Relaxed crystal structures

Hf2S (P63/mmc), relaxed in optB86b-vdW:
{"group": "P6_3/mmc", "cell": {"a": 3.358, "c": 11.772}, "sites": [["Hf", "4f", "1/3", "2/3", 0.0998], ["S", "2b", 0, 0, 0.25]]}

CaIn2 (P63/mmc), relaxed in optB86b-vdW:
{"group": "P6_3/mmc", "cell": {"a": 4.899, "c": 7.679}, "sites": [["Ca", "2b", 0, 0, 0.25], ["In", "4f", "1/3", "2/3", 0.0483]]}

ThHg2 (P63/mmc), relaxed in optB86b-vdW:
{"group": "P6_3/mmc", "cell": {"a": 4.886, "c": 7.393}, "sites": [["Th", "2b", 0, 0, 0.25], ["Hg", "4f", "1/3", "2/3", 0.0389]]}

Dy2Sc (P63/mmc), relaxed in optB86b-vdW:
{"group": "P6_3/mmc", "cell": {"a": 3.419, "c": 16.548}, "sites": [["Dy", "4f", "1/3", "2/3", 0.0888], ["Sc", "2b", 0, 0, 0.25]]}

CaGa2 (P63/mmc), relaxed in optB86b-vdW:
{"group": "P6_3/mmc", "cell": {"a": 4.465, "c": 7.259}, "sites": [["Ca", "2b", 0, 0, 0.25], ["Ga", "4f", "1/3", "2/3", 0.0434]]}

CaGa2 (P63/mmc), relaxed in r2SCAN+rVV10:
{"group": "P6_3/mmc", "cell": {"a": 4.432, "c": 7.292}, "sites": [["Ca", "2b", 0, 0, 0.25], ["Ga", "4f", "1/3", "2/3", 0.0439]]}

SrIn2 (P63/mmc), relaxed in optB86b-vdW:
{"group": "P6_3/mmc", "cell": {"a": 5.038, "c": 7.98}, "sites": [["Sr", "2b", 0, 0, 0.25], ["In", "4f", "1/3", "2/3", 0.046]]}

SrTl2 (P63/mmc), relaxed in optB86b-vdW:
{"group": "P6_3/mmc", "cell": {"a": 5.148, "c": 8.175}, "sites": [["Sr", "2b", 0, 0, 0.25], ["Tl", "4f", "1/3", "2/3", 0.0474]]}

Hf2Se (P63/mmc), relaxed in optB86b-vdW:
{"group": "P6_3/mmc", "cell": {"a": 3.417, "c": 12.25}, "sites": [["Hf", "4f", "1/3", "2/3", 0.0933], ["Se", "2b", 0, 0, 0.25]]}

Tb (P63/mmc), relaxed in optB86b-vdW:
{"group": "P6_3/mmc", "cell": {"a": 3.518, "c": 17.096}, "sites": [["Tb", "2b", 0, 0, 0.25], ["Tb", "4f", "1/3", "2/3", 0.0836]]}

Dy (P63/mmc), relaxed in optB86b-vdW:
{"group": "P6_3/mmc", "cell": {"a": 3.499, "c": 17.002}, "sites": [["Dy", "2b", 0, 0, 0.25], ["Dy", "4f", "1/3", "2/3", 0.0838]]}

BaTl2 (P63/mmc), relaxed in optB86b-vdW:
{"group": "P6_3/mmc", "cell": {"a": 5.292, "c": 8.389}, "sites": [["Ba", "2b", 0, 0, 0.25], ["Tl", "4f", "1/3", "2/3", 0.0454]]}

Lu2Se (P63/mmc), relaxed in optB86b-vdW:
{"group": "P6_3/mmc", "cell": {"a": 3.666, "c": 13.034}, "sites": [["Lu", "4f", "1/3", "2/3", 0.1024], ["Se", "2b", 0, 0, 0.25]]}

Hf2Te (P63/mmc), relaxed in optB86b-vdW:
{"group": "P6_3/mmc", "cell": {"a": 3.525, "c": 12.914}, "sites": [["Hf", "4f", "1/3", "2/3", 0.0869], ["Te", "2b", 0, 0, 0.25]]}
